Relaxed surfaces of Ag5Al (P-62m)

Miller indices refer to the conventional cell with roughly a = 5.1 Å, c = 4.7 Å. A slab's termination, or an adsorbate's site, needn't be the most stable one. Unless it was free, the lattice is the bulk crystal's, which may come from another functional.

A (11-20) slab with S added as an adsorbate (40 Ag, 8 Al and 1 S atoms), relaxed in r2SCAN with the first 24 atoms held:
49
Lattice="-9.4516 0 0 -4.7258 -8.6056 0 0 0 22.7175" pbc="T T F"
Ag -9.452 -5.737 6.044
Ag -4.726 -5.737 6.044
Ag -9.452 -2.869 6.044
Ag -4.726 -2.869 6.044
Al -4.726 0 6.152
Al 0 0 6.152
Ag -11.814 -7.227 6.599
Ag -7.089 -7.227 6.599
Ag -7.089 -1.378 6.599
Ag -2.363 -1.378 6.599
Ag -7.089 -4.303 6.747
Ag -2.363 -4.303 6.747
Ag -9.452 -7.171 8.434
Ag -4.726 -7.171 8.434
Al -9.452 -4.303 8.434
Al -4.726 -4.303 8.434
Ag -9.452 -1.434 8.434
Ag -4.726 -1.434 8.434
Ag -11.814 -5.705 9.244
Ag -7.089 -5.705 9.244
Ag -7.089 -2.9 9.244
Ag -2.363 -2.9 9.244
Ag -7.089 0 9.299
Ag -2.363 0 9.299
Al -9.452 -8.592 10.887
Ag -4.726 -5.763 10.885
Ag -9.452 -5.734 10.897
Ag -9.452 -2.872 10.897
Ag -4.726 -2.842 10.885
Al -9.452 -0.014 10.887
Ag -11.787 -7.194 11.77
Ag -7.116 -7.194 11.77
Ag -11.772 -4.303 11.826
Ag -7.131 -4.303 11.826
Ag -7.116 -1.411 11.77
Ag -2.335 -1.411 11.77
Al -4.726 -4.303 13.076
Ag -4.726 -7.254 13.362
Ag -4.726 -1.351 13.362
Ag -9.452 -7.079 13.492
Al -9.452 -4.303 13.49
Ag -9.452 -1.527 13.492
Ag -11.816 -5.727 14.286
Ag -7.087 -5.727 14.286
Ag -7.087 -2.879 14.286
Ag -2.365 -2.879 14.286
Ag -7.089 0 14.251
Ag -2.363 0 14.251
S -4.726 -4.303 15.267

A (0001) slab (10 Ag and 2 Al atoms), relaxed in RPBE with the first 6 atoms held:
12
Lattice="5.0918 0 0 -2.5459 4.4096 0 0 0 21.63" pbc="T T F"
Ag 2.546 1.47 5.859
Ag 0 2.94 5.859
Al 0 0 6.04
Ag 1.654 0 8.36
Ag -0.827 1.432 8.36
Ag 1.719 2.977 8.36
Al 0 0 10.771
Ag 2.546 1.47 10.786
Ag 0 2.94 10.786
Ag 1.673 0 13.23
Ag -0.837 1.449 13.23
Ag 1.709 2.96 13.23

A (0001) slab with C added as an adsorbate (10 Ag, 2 Al and 1 C atoms), relaxed in RPBE with the first 6 atoms held:
13
Lattice="5.0918 0 0 -2.5459 4.4096 0 0 0 21.63" pbc="T T F"
Ag 1.674 0 5.919
Ag -0.837 1.449 5.919
Ag 1.709 2.96 5.919
Al 0 0 8.36
Ag 2.546 1.47 8.36
Ag 0 2.94 8.36
Ag 1.64 0.048 10.728
Ag 1.685 3.013 10.728
Ag -0.869 1.506 10.891
Al -2.421 4.193 12.984
C -0.806 1.397 13.298
Ag 2.186 1.694 13.551
Ag -0.014 3.364 13.551

A (0001) slab with C added as an adsorbate (10 Ag, 2 Al and 1 C atoms), relaxed in RPBE with the first 6 atoms held:
13
Lattice="5.0918 0 0 -2.5459 4.4096 0 0 0 21.63" pbc="T T F"
Ag 1.674 0 5.919
Ag -0.837 1.449 5.919
Ag 1.709 2.96 5.919
Al 0 0 8.36
Ag 2.546 1.47 8.36
Ag 0 2.94 8.36
Ag -0.829 1.435 10.693
Ag 1.72 2.942 10.813
Ag -0.862 4.391 10.813
Al -0.126 0.218 12.935
Ag 2.558 1.277 13.38
Ag 0.161 2.833 13.38
C -1.848 3.2 13.907

A (0001) slab (10 Ag and 2 Al atoms), relaxed in RPBE with the first 6 atoms held:
12
Lattice="5.0918 0 0 -2.5459 4.4096 0 0 0 21.63" pbc="T T F"
Ag 1.674 0 5.919
Ag -0.837 1.449 5.919
Ag 1.709 2.96 5.919
Al 0 0 8.36
Ag 2.546 1.47 8.36
Ag 0 2.94 8.36
Ag 1.659 0.003 10.785
Ag -0.832 1.441 10.781
Ag 1.714 2.974 10.785
Al -0.003 0.006 13.094
Ag 2.544 1.476 13.268
Ag -0.005 2.945 13.268

A (11-20) slab (15 Ag and 3 Al atoms), relaxed in RPBE with the first 9 atoms held:
18
Lattice="4.82 0 0 0 8.8192 0 0 0 20.3838" pbc="T T F"
Ag 2.41 0 5.959
Ag 2.41 2.973 6.016
Ag 2.41 5.846 6.016
Ag 0 1.509 6.8
Ag 0 7.31 6.8
Al 0 4.41 6.861
Ag 2.41 4.41 8.496
Ag 2.41 1.432 8.561
Ag 2.41 7.387 8.561
Ag 0 2.936 9.298
Ag 0 5.883 9.298
Al 0 0 9.396
Ag 2.41 0 11.114
Ag 2.41 2.998 11.269
Ag 2.41 5.821 11.269
Al 0 4.41 11.595
Ag 0 1.486 11.813
Ag 0 7.333 11.813

A (11-20) slab with C added as an adsorbate (30 Ag, 6 Al and 1 C atoms), relaxed in RPBE with the first 18 atoms held:
37
Lattice="-9.64 0 0 -4.82 -8.8192 0 0 0 20.3838" pbc="T T F"
Ag -12.05 -5.846 6.016
Ag -7.23 -5.846 6.016
Ag -7.23 -2.973 6.016
Ag -2.41 -2.973 6.016
Ag -7.23 0 5.959
Ag -2.41 0 5.959
Ag -9.64 -7.31 6.8
Ag -4.82 -7.31 6.8
Ag -9.64 -1.509 6.8
Ag -4.82 -1.509 6.8
Al -9.64 -4.41 6.861
Al -4.82 -4.41 6.861
Ag -7.23 -4.41 8.496
Ag -2.41 -4.41 8.496
Ag -12.05 -7.387 8.561
Ag -7.23 -7.387 8.561
Ag -7.23 -1.432 8.561
Ag -2.41 -1.432 8.561
Ag -9.599 -5.874 9.39
Ag -4.863 -5.852 9.421
Ag -4.863 -2.967 9.421
Ag -9.599 -2.945 9.39
Al -4.811 -8.784 9.498
Al -4.811 -0.036 9.498
Ag -7.199 -8.683 11.093
Ag -11.999 -6.161 11.06
Ag -2.359 -2.658 11.06
Ag -7.199 -0.136 11.093
Ag -7.321 -5.799 11.319
Ag -7.321 -3.02 11.319
Ag -9.612 -7.434 11.899
Ag -4.854 -7.241 11.925
Ag -4.854 -1.578 11.925
Ag -9.612 -1.385 11.899
Al -9.92 -4.41 11.954
Al -4.177 -4.41 12.113
C -11.844 -4.41 12.405

A (11-20) slab with C added as an adsorbate (30 Ag, 6 Al and 1 C atoms), relaxed in RPBE with the first 18 atoms held:
37
Lattice="-9.64 0 0 -4.82 -8.8192 0 0 0 20.3838" pbc="T T F"
Ag -12.05 -5.846 6.016
Ag -7.23 -5.846 6.016
Ag -7.23 -2.973 6.016
Ag -2.41 -2.973 6.016
Ag -7.23 0 5.959
Ag -2.41 0 5.959
Ag -9.64 -7.31 6.8
Ag -4.82 -7.31 6.8
Ag -9.64 -1.509 6.8
Ag -4.82 -1.509 6.8
Al -9.64 -4.41 6.861
Al -4.82 -4.41 6.861
Ag -7.23 -4.41 8.496
Ag -2.41 -4.41 8.496
Ag -12.05 -7.387 8.561
Ag -7.23 -7.387 8.561
Ag -7.23 -1.432 8.561
Ag -2.41 -1.432 8.561
Ag -9.64 -5.892 9.288
Ag -9.64 -2.958 9.291
Ag -4.82 -2.917 9.342
Al -9.64 -8.782 9.428
Ag -4.82 -5.849 9.414
Al -9.64 -0.036 9.45
Ag -12.026 -8.811 11.07
Ag -7.254 -8.811 11.07
Ag -7.229 -2.962 11.218
Ag -2.411 -2.962 11.218
Ag -12.156 -5.805 11.439
Ag -7.124 -5.805 11.439
Al -9.64 -4.469 11.577
C -4.82 -5.701 11.733
Ag -9.64 -7.223 11.802
Ag -9.64 -1.674 11.883
Ag -4.82 -1.299 11.862
Ag -4.82 -7.761 11.993
Al -4.82 -3.845 12.052

A (11-20) slab with C added as an adsorbate (30 Ag, 6 Al and 1 C atoms), relaxed in RPBE with the first 18 atoms held:
37
Lattice="-9.64 0 0 -4.82 -8.8192 0 0 0 20.3838" pbc="T T F"
Ag -9.64 -7.347 6.026
Ag -4.82 -7.347 6.026
Ag -9.64 -1.473 6.026
Ag -4.82 -1.473 6.026
Al -9.64 -4.41 6.212
Al -4.82 -4.41 6.212
Ag -12.05 -5.822 6.579
Ag -7.23 -5.822 6.579
Ag -7.23 -2.997 6.579
Ag -2.41 -2.997 6.579
Ag -7.23 0 6.774
Ag -2.41 0 6.774
Ag -9.64 -5.879 8.496
Ag -4.82 -5.879 8.496
Ag -9.64 -2.94 8.496
Ag -4.82 -2.94 8.496
Al -4.82 0 8.496
Al 0 0 8.496
Ag -12.009 -7.374 9.292
Ag -7.271 -7.374 9.292
Ag -12.033 -4.397 9.264
Ag -7.247 -4.397 9.264
Ag -7.238 -1.419 9.3
Ag -2.402 -1.419 9.3
Ag -4.82 -7.658 10.978
Al -4.82 -3.989 10.963
Al -9.64 -4.477 11.057
Ag -9.64 -1.647 11.081
Ag -4.82 -1.348 11.057
Ag -9.64 -7.198 11.159
Ag -12.195 -5.831 11.821
Ag -7.085 -5.831 11.821
C -4.82 -5.724 11.801
Ag -7.247 -2.959 11.822
Ag -2.393 -2.959 11.822
Ag -7.184 -0.011 11.918
Ag -2.456 -0.011 11.918

A (11-20) slab with C added as an adsorbate (30 Ag, 6 Al and 1 C atoms), relaxed in RPBE with the first 18 atoms held:
37
Lattice="-9.64 0 0 -4.82 -8.8192 0 0 0 20.3838" pbc="T T F"
Ag -12.05 -5.846 6.016
Ag -7.23 -5.846 6.016
Ag -7.23 -2.973 6.016
Ag -2.41 -2.973 6.016
Ag -7.23 0 5.959
Ag -2.41 0 5.959
Ag -9.64 -7.31 6.8
Ag -4.82 -7.31 6.8
Ag -9.64 -1.509 6.8
Ag -4.82 -1.509 6.8
Al -9.64 -4.41 6.861
Al -4.82 -4.41 6.861
Ag -7.23 -4.41 8.496
Ag -2.41 -4.41 8.496
Ag -12.05 -7.387 8.561
Ag -7.23 -7.387 8.561
Ag -7.23 -1.432 8.561
Ag -2.41 -1.432 8.561
Al 0.001 0 9.189
Ag -9.64 -5.884 9.305
Ag -4.82 -2.935 9.305
Ag -4.82 -5.88 9.365
Ag -9.64 -2.939 9.365
Al -4.819 0 9.461
Ag -12.008 -5.813 11.249
Ag -7.273 -5.812 11.248
Ag -7.188 -3.006 11.249
Ag -2.453 -3.007 11.248
C -9.637 0 11.162
Ag -7.326 0 11.193
Ag -2.31 0 11.193
Al -9.64 -4.537 11.683
Al -4.82 -4.282 11.683
Ag -9.639 -7.371 11.797
Ag -4.819 -1.448 11.797
Ag -4.822 -6.908 12.135
Ag -9.642 -1.911 12.135

A (11-20) slab (30 Ag and 6 Al atoms), relaxed in RPBE with the first 18 atoms held:
36
Lattice="-9.64 0 0 -4.82 -8.8192 0 0 0 20.3838" pbc="T T F"
Ag -12.05 -5.846 6.016
Ag -7.23 -5.846 6.016
Ag -7.23 -2.973 6.016
Ag -2.41 -2.973 6.016
Ag -7.23 0 5.959
Ag -2.41 0 5.959
Ag -9.64 -7.31 6.8
Ag -4.82 -7.31 6.8
Ag -9.64 -1.509 6.8
Ag -4.82 -1.509 6.8
Al -9.64 -4.41 6.861
Al -4.82 -4.41 6.861
Ag -7.23 -4.41 8.496
Ag -2.41 -4.41 8.496
Ag -12.05 -7.387 8.561
Ag -7.23 -7.387 8.561
Ag -7.23 -1.432 8.561
Ag -2.41 -1.432 8.561
Ag -9.64 -5.875 9.296
Ag -4.82 -5.875 9.287
Ag -9.64 -2.935 9.298
Ag -4.82 -2.939 9.298
Al -9.64 -8.818 9.434
Al -4.82 -8.816 9.427
Ag -12.049 -8.806 11.108
Ag -7.231 -8.806 11.108
Ag -12.043 -5.804 11.289
Ag -7.237 -5.804 11.289
Ag -7.229 -2.989 11.298
Ag -2.411 -2.989 11.298
Al -9.64 -4.399 11.602
Al -4.82 -4.402 11.605
Ag -9.64 -7.323 11.8
Ag -4.82 -7.311 11.793
Ag -9.64 -1.472 11.798
Ag -4.82 -1.482 11.8

A (0001) slab with OH added as an adsorbate (30 Ag, 6 Al, 1 H and 1 O atoms), relaxed in r2SCAN with the first 18 atoms held:
38
Lattice="0 8.6056 0 -7.4527 4.3028 0 0 0 21.4887" pbc="T T F"
Ag -0.818 1.417 5.931
Ag -3.302 2.886 5.931
Ag -5.816 4.303 5.931
Ag -0.848 4.303 5.931
Ag -3.302 5.72 5.931
Ag -5.787 7.189 5.931
Ag -0.818 7.189 5.931
Ag -3.332 8.606 5.931
Ag -5.787 10.023 5.931
Al 0 0 8.313
Ag -2.484 1.434 8.313
Ag -4.968 2.869 8.313
Ag 0 2.869 8.313
Al -2.484 4.303 8.313
Ag -4.968 5.737 8.313
Ag 0 5.737 8.313
Ag -2.484 7.171 8.313
Al -4.968 8.606 8.313
Ag -3.274 2.879 10.636
Ag -0.856 4.275 10.636
Ag -3.281 5.683 10.591
Ag -5.777 7.201 10.649
Ag -3.348 8.603 10.649
Ag -5.775 10.002 10.625
Ag -0.792 1.372 10.733
Ag -5.813 4.304 10.653
Ag -0.821 7.186 10.653
Al -2.48 4.295 12.927
Al -7.305 12.653 12.905
Ag -4.911 5.726 12.992
Ag -2.503 7.116 12.992
Ag -7.411 7.25 13.046
Al -4.966 8.601 12.97
Ag -2.573 10.043 13.046
Ag -7.442 9.999 13.069
Ag -4.939 11.444 13.069
O -0.419 0.726 14.263
H -0.286 0.495 15.187

A (11-20) slab with OH added as an adsorbate (40 Ag, 8 Al, 1 H and 1 O atoms), relaxed in r2SCAN with the first 24 atoms held:
50
Lattice="-9.4516 0 0 -4.7258 -8.6056 0 0 0 22.7175" pbc="T T F"
Ag -11.814 -5.706 6.017
Ag -7.089 -5.706 6.017
Ag -7.089 -2.9 6.017
Ag -2.363 -2.9 6.017
Ag -7.089 0 5.978
Ag -2.363 0 5.978
Ag -9.452 -7.141 6.763
Ag -4.726 -7.141 6.763
Al -9.452 -4.303 6.77
Al -4.726 -4.303 6.77
Ag -9.452 -1.465 6.763
Ag -4.726 -1.465 6.763
Ag -7.089 -4.303 8.434
Ag -2.363 -4.303 8.434
Ag -11.814 -7.203 8.489
Ag -7.089 -7.203 8.489
Ag -7.089 -1.402 8.489
Ag -2.363 -1.402 8.489
Ag -9.452 -5.737 9.299
Ag -4.726 -5.737 9.299
Ag -9.452 -2.869 9.299
Ag -4.726 -2.869 9.299
Al -4.726 0 9.299
Al 0 0 9.299
Ag -11.808 -8.603 10.937
Ag -2.377 -0.001 10.933
Ag -11.801 -5.688 11.001
Ag -7.106 -5.692 11.001
Ag -7.091 -2.906 11.011
Ag -2.375 -2.9 11.015
Ag -4.735 -7.183 11.677
Ag -9.459 -1.446 11.711
Ag -4.734 -1.419 11.747
Ag -9.454 -7.173 11.817
Al -4.729 -4.31 11.815
Al -9.459 -4.323 11.873
Ag -11.854 -7.199 13.491
Ag -7.079 -7.209 13.511
Ag -7.087 -4.291 13.509
Ag -2.377 -4.284 13.512
Ag -7.085 -1.377 13.599
Ag -2.367 -1.377 13.616
Al -4.733 -8.604 14.023
Ag -4.734 -5.77 14.139
Ag -9.462 -5.656 14.22
Ag -4.733 -2.875 14.159
Ag -9.453 -2.803 14.188
Al -4.702 -0.099 14.187
O -9.541 -7.717 15.634
H -10.211 -7.841 16.313

A (11-20) slab with OH added as an adsorbate (40 Ag, 8 Al, 1 H and 1 O atoms), relaxed in r2SCAN with the first 24 atoms held:
50
Lattice="-9.4516 0 0 -4.7258 -8.6056 0 0 0 22.7175" pbc="T T F"
Ag -9.452 -5.737 6.044
Ag -4.726 -5.737 6.044
Ag -9.452 -2.869 6.044
Ag -4.726 -2.869 6.044
Al -4.726 0 6.152
Al 0 0 6.152
Ag -11.814 -7.227 6.599
Ag -7.089 -7.227 6.599
Ag -7.089 -1.378 6.599
Ag -2.363 -1.378 6.599
Ag -7.089 -4.303 6.747
Ag -2.363 -4.303 6.747
Ag -9.452 -7.171 8.434
Ag -4.726 -7.171 8.434
Al -9.452 -4.303 8.434
Al -4.726 -4.303 8.434
Ag -9.452 -1.434 8.434
Ag -4.726 -1.434 8.434
Ag -11.814 -5.705 9.244
Ag -7.089 -5.705 9.244
Ag -7.089 -2.9 9.244
Ag -2.363 -2.9 9.244
Ag -7.089 0 9.299
Ag -2.363 0 9.299
Ag -9.434 -5.734 10.905
Ag -4.725 -5.727 10.935
Ag -9.434 -2.872 10.905
Ag -4.725 -2.878 10.935
Al -9.446 0 10.859
Al -4.72 0 10.859
Ag -11.817 -7.215 11.732
Ag -2.366 -1.391 11.732
Ag -7.072 -7.19 11.756
Ag -11.763 -4.303 11.764
Ag -7.072 -1.415 11.756
Ag -7.053 -4.303 11.863
Ag -9.466 -7.223 13.386
Ag -4.732 -7.154 13.42
Al -9.452 -4.303 13.428
Al -4.531 -4.303 13.404
Ag -4.732 -1.452 13.42
Ag -9.466 -1.383 13.386
Ag -11.826 -8.587 14.249
Ag -11.728 -5.727 14.175
Ag -2.277 -2.879 14.175
Ag -2.374 -0.018 14.249
Ag -7.31 -5.783 14.272
Ag -7.31 -2.822 14.272
O -5.441 -4.303 14.954
H -4.948 -4.303 15.782

A (0001) slab with Ag9 beyond the crystal's formula (14 Ag and 1 Al atoms), relaxed in r2SCAN:
15
Lattice="4.9684 0 0 -2.4842 4.3028 0 0 0 23.8516" pbc="T T F"
Ag 0 0 7.175
Ag 2.484 1.434 7.196
Ag 0 2.869 7.196
Ag 1.636 0 9.575
Ag -0.818 1.417 9.575
Ag 1.666 2.886 9.575
Al 0 0 11.926
Ag 2.484 1.434 11.926
Ag 0 2.869 11.926
Ag 1.636 0 14.276
Ag -0.818 1.417 14.276
Ag 1.666 2.886 14.276
Ag 0 0 16.677
Ag 2.484 1.434 16.655
Ag 0 2.869 16.655

A (0001) slab with Ag6 beyond the crystal's formula (26 Ag and 4 Al atoms), relaxed in r2SCAN:
30
Lattice="4.9684 0 0 0 8.6056 0 0 0 23.8516" pbc="T T F"
Ag 4.962 0 7.18
Ag 2.484 1.495 7.185
Ag 4.967 2.91 7.156
Ag 4.967 5.695 7.156
Ag 2.484 7.11 7.185
Al 2.481 4.303 7.261
Ag 1.653 0 9.553
Ag 4.16 1.419 9.574
Ag 1.661 2.899 9.574
Ag 4.098 4.303 9.581
Ag 1.661 5.706 9.574
Ag 4.16 7.186 9.574
Al 0.011 0 11.926
Ag 2.483 1.43 11.926
Ag 0.006 2.865 11.926
Al 2.487 4.303 11.926
Ag 0.006 5.74 11.926
Ag 2.483 7.175 11.926
Ag 1.653 0 14.299
Ag 4.16 1.419 14.278
Ag 1.661 2.899 14.278
Ag 4.098 4.303 14.271
Ag 1.661 5.706 14.278
Ag 4.16 7.186 14.278
Al 2.481 4.303 16.59
Ag 4.962 0 16.672
Ag 2.484 1.495 16.667
Ag 4.967 2.91 16.696
Ag 4.967 5.695 16.696
Ag 2.484 7.11 16.667

A (0001) slab with Ag2Al beyond the crystal's formula (12 Ag and 3 Al atoms), relaxed in r2SCAN:
15
Lattice="4.9684 0 0 -2.4842 4.3028 0 0 0 23.8516" pbc="T T F"
Ag 2.484 1.434 7.162
Ag 0 2.869 7.162
Al 0 0 7.252
Ag 1.623 0 9.566
Ag -0.812 1.406 9.566
Ag 1.673 2.897 9.566
Al 0 0 11.926
Ag 2.484 1.434 11.926
Ag 0 2.869 11.926
Ag 1.623 0 14.286
Ag -0.812 1.406 14.286
Ag 1.673 2.897 14.286
Al 0 0 16.6
Ag 2.484 1.434 16.69
Ag 0 2.869 16.69

A (0001) slab with AgAl2 beyond the crystal's formula (11 Ag and 4 Al atoms), relaxed in r2SCAN:
15
Lattice="4.9684 0 0 -2.4842 4.3028 0 0 0 23.8516" pbc="T T F"
Al 1.658 0 7.227
Ag -0.785 1.413 7.186
Ag 1.699 2.89 7.186
Al 4.953 0 9.599
Ag 2.456 1.418 9.555
Ag -0.028 2.885 9.555
Ag 1.616 0 11.926
Ag 4.149 1.411 11.926
Ag 1.665 2.892 11.926
Al 4.953 0 14.252
Ag 2.456 1.418 14.297
Ag -0.028 2.885 14.297
Al 1.658 0 16.624
Ag -0.785 1.413 16.666
Ag 1.699 2.89 16.666

A (0001) slab with Ag2Al4 beyond the crystal's formula (22 Ag and 8 Al atoms), relaxed in r2SCAN:
30
Lattice="4.9684 0 0 0 8.6056 0 0 0 23.8516" pbc="T T F"
Ag 2.491 1.342 7.121
Ag 0 2.898 7.134
Ag 0.018 5.823 7.088
Al 0.017 0.037 7.245
Al 2.493 4.271 7.233
Al 2.508 7.139 7.245
Ag 1.679 2.893 9.549
Ag 1.663 5.715 9.543
Ag 4.148 1.409 9.571
Ag 4.113 4.313 9.55
Ag 4.114 7.204 9.553
Ag 1.596 8.586 9.57
Ag 2.478 1.437 11.926
Ag 0.004 2.882 11.926
Al 2.493 4.312 11.926
Ag 0.007 5.742 11.926
Ag 2.483 7.163 11.926
Al 4.961 8.597 11.926
Ag 4.148 1.409 14.281
Ag 1.679 2.893 14.303
Ag 4.113 4.313 14.302
Ag 1.663 5.715 14.309
Ag 4.114 7.204 14.299
Ag 1.596 8.586 14.281
Al 0.017 0.037 16.606
Al 2.493 4.271 16.619
Al 2.508 7.139 16.607
Ag 2.491 1.342 16.73
Ag 0 2.898 16.718
Ag 0.018 5.823 16.764

A (0001) slab with Ag3 beyond the crystal's formula (13 Ag and 2 Al atoms), relaxed in r2SCAN:
15
Lattice="4.9684 0 0 -2.4842 4.3028 0 0 0 23.8516" pbc="T T F"
Ag 1.634 0 7.216
Ag -0.817 1.415 7.216
Ag 1.667 2.888 7.216
Al 0 0 9.575
Ag 2.484 1.434 9.576
Ag 0 2.869 9.576
Ag 1.621 0 11.926
Ag -0.81 1.404 11.926
Ag 1.674 2.899 11.926
Al 0 0 14.277
Ag 2.484 1.434 14.275
Ag 0 2.869 14.275
Ag 1.634 0 16.636
Ag -0.817 1.415 16.636
Ag 1.667 2.888 16.636

A (0001) slab with Al6 beyond the crystal's formula (20 Ag and 10 Al atoms), relaxed in r2SCAN:
30
Lattice="4.9684 0 0 0 8.6056 0 0 0 23.8516" pbc="T T F"
Ag 1.64 8.499 7.132
Ag 4.174 1.399 7.197
Ag 4.076 4.375 7.174
Al 4.159 7.227 7.23
Al 1.688 2.853 7.277
Al 1.645 5.693 7.265
Ag 2.44 1.44 9.544
Ag 4.951 2.893 9.541
Ag 0.058 5.77 9.54
Ag 2.541 7.162 9.538
Al 4.961 0.009 9.627
Al 2.497 4.311 9.658
Ag 4.131 1.41 11.926
Ag 1.643 2.893 11.926
Ag 4.096 4.311 11.926
Ag 1.654 5.717 11.926
Ag 4.143 7.194 11.926
Ag 1.615 8.592 11.926
Al 4.961 0.009 14.224
Al 2.497 4.311 14.194
Ag 2.44 1.44 14.308
Ag 4.951 2.893 14.31
Ag 0.058 5.77 14.312
Ag 2.541 7.162 14.313
Al 1.688 2.853 16.575
Al 1.645 5.693 16.586
Al 4.159 7.227 16.622
Ag 4.174 1.399 16.654
Ag 4.076 4.375 16.678
Ag 1.64 8.499 16.719
